Relaxed surfaces of PaCoSn (F-43m)

Miller indices refer to the conventional cell with roughly a = 6.3 Å. A slab's termination, or an adsorbate's site, needn't be the most stable one. Unless it was free, the lattice is the bulk crystal's, which may come from another functional.

A (100) slab (10 Co, 10 Pa and 10 Sn atoms), relaxed in r2SCAN:
30
Lattice="6.345 0 0 0 6.345 0 0 0 31.3625" pbc="T T F"
Co 1.586 4.759 8.443
Sn 3.293 0.121 9.284
Sn 6.224 3.051 9.284
Pa 3.097 3.249 9.404
Pa 0.076 6.269 9.404
Co 1.586 1.586 10.966
Co 4.759 4.759 10.965
Sn 6.341 0.005 12.528
Pa 0.006 3.179 12.494
Sn 3.177 3.168 12.528
Pa 3.167 6.339 12.494
Co 4.759 1.586 14.087
Co 1.586 4.759 14.095
Sn 3.172 0 15.681
Pa 6.344 0 15.681
Sn 0.001 3.173 15.681
Pa 3.174 3.173 15.681
Co 1.586 1.586 17.267
Co 4.759 4.759 17.275
Sn 3.177 3.177 18.835
Sn 6.341 6.34 18.835
Pa 3.167 0.006 18.868
Pa 0.006 3.166 18.868
Co 4.759 1.586 20.398
Co 1.586 4.759 20.397
Pa 0.076 0.076 21.959
Pa 3.097 3.096 21.959
Sn 6.224 3.294 22.078
Sn 3.293 6.224 22.078
Co 1.586 1.586 22.919

A (100) slab (5 Co, 5 Pa and 5 Sn atoms), relaxed in r2SCAN with the first 6 atoms held:
15
Lattice="4.4866 0 0 0 4.4866 0 0 0 29.7763" pbc="T T F"
Pa 0 0 12.509
Sn 2.243 2.243 12.509
Co 0 2.243 14.095
Sn 0 0 15.681
Pa 2.243 2.243 15.681
Co 2.243 0 17.268
Co 0 2.243 8.306
Pa 2.243 2.243 9.299
Sn 0 0 9.386
Co 2.243 0 10.966
Sn 2.243 2.243 18.817
Pa 0 0 18.864
Co 0 2.243 20.468
Pa 2.243 2.243 21.907
Sn 0 0 22.071

A (110) slab (7 Co, 7 Pa and 7 Sn atoms), relaxed in r2SCAN:
21
Lattice="4.4866 0 0 0 6.345 0 0 0 28.9598" pbc="T T F"
Sn 0 3.192 7.479
Pa 0 6.319 7.88
Co 2.243 1.685 8.156
Co 0 4.932 9.749
Pa 2.243 3.052 9.839
Sn 2.243 6.238 10.1
Sn 0 3.192 12.185
Pa 0 0.024 12.283
Co 2.243 1.55 12.285
Pa 2.243 3.125 14.48
Co 0 4.771 14.48
Sn 2.243 6.297 14.48
Pa 0 0.024 16.677
Co 2.243 1.55 16.675
Sn 0 3.192 16.775
Sn 2.243 6.238 18.86
Pa 2.243 3.052 19.121
Co 0 4.932 19.211
Co 2.243 1.685 20.804
Pa 0 6.319 21.08
Sn 0 3.192 21.481

A (210) slab (20 Co, 20 Pa and 20 Sn atoms), relaxed in r2SCAN:
60
Lattice="6.345 0 0 0 14.1879 0 0 0 29.6879" pbc="T T F"
Co 4.964 1.552 8.168
Sn 3.036 14.022 8.286
Sn 6.212 7.094 8.395
Pa 6.31 0.074 8.559
Pa 3.114 6.988 8.639
Co 1.764 5.471 9.296
Co 4.621 12.09 9.623
Sn 3.17 9.881 9.738
Sn 0.066 2.982 9.767
Pa 3.19 2.786 9.922
Pa 0.014 9.864 9.894
Co 1.589 0.798 10.576
Co 4.7 7.81 10.604
Pa 3.322 12.736 11.194
Pa 0.037 5.706 11.291
Sn 0.153 12.77 11.347
Sn 3.239 5.66 11.441
Co 4.694 3.483 11.916
Co 1.484 10.534 11.886
Sn 3.163 1.374 12.715
Pa 6.339 1.446 12.684
Pa 3.127 8.546 12.704
Sn 6.296 8.519 12.709
Co 1.538 6.403 13.436
Co 4.778 13.51 13.475
Sn 6.322 4.268 14.141
Pa 0.017 11.348 14.142
Sn 3.188 11.369 14.122
Pa 3.146 4.209 14.169
Co 1.583 2.14 14.836
Co 4.756 9.21 14.852
Pa 3.189 0.003 15.546
Sn 3.149 7.082 15.546
Pa 6.318 7.141 15.519
Sn 0.015 14.169 15.566
Co 1.606 12.029 16.213
Co 4.71 4.947 16.252
Sn 3.124 2.831 16.979
Pa 6.3 2.804 16.984
Pa 3.166 9.904 17.004
Sn 6.335 9.977 16.973
Co 4.656 0.816 17.802
Co 1.522 7.867 17.772
Sn 0.067 5.691 18.247
Sn 3.325 12.768 18.341
Pa 3.209 5.645 18.397
Pa 0.149 12.802 18.494
Co 1.527 3.54 19.083
Co 4.762 10.553 19.112
Pa 3.187 1.486 19.794
Pa 0.017 8.564 19.766
Sn 3.239 8.368 19.92
Sn 6.342 1.47 19.95
Co 1.448 13.448 20.065
Co 4.936 5.879 20.392
Pa 6.286 4.363 21.049
Pa 3.138 11.276 21.129
Sn 3.039 4.256 21.293
Sn 6.208 11.517 21.401
Co 1.791 9.798 21.52

A (310) slab (11 Co, 11 Pa and 11 Sn atoms), relaxed in r2SCAN:
33
Lattice="6.345 0 0 0 10.0323 0 0 0 25.5323" pbc="T T F"
Sn 3.035 9.956 7.714
Pa 6.269 9.888 7.982
Co 1.848 4.505 8.209
Sn 6.214 2.924 8.582
Pa 3.085 2.948 8.65
Co 4.918 8.46 8.852
Sn 3.267 6.064 9.661
Co 1.428 0.941 9.78
Pa 0.055 5.988 9.804
Co 4.863 4.085 10.754
Pa 3.182 9.022 10.768
Sn 0.041 9.008 10.953
Sn 3.134 2.019 11.721
Pa 6.302 2.058 11.664
Co 1.548 6.937 11.707
Co 4.662 0 12.766
Sn 0.034 5.016 12.766
Pa 3.214 5.016 12.766
Co 1.548 3.095 13.825
Sn 3.134 8.014 13.811
Pa 6.302 7.975 13.868
Sn 0.041 1.024 14.579
Pa 3.182 1.01 14.764
Co 4.863 5.948 14.779
Pa 0.055 4.044 15.729
Co 1.428 9.091 15.752
Sn 3.267 3.968 15.871
Co 4.918 1.572 16.68
Pa 3.085 7.084 16.882
Sn 6.214 7.109 16.951
Co 1.848 5.527 17.324
Pa 6.269 0.144 17.55
Sn 3.035 0.076 17.819
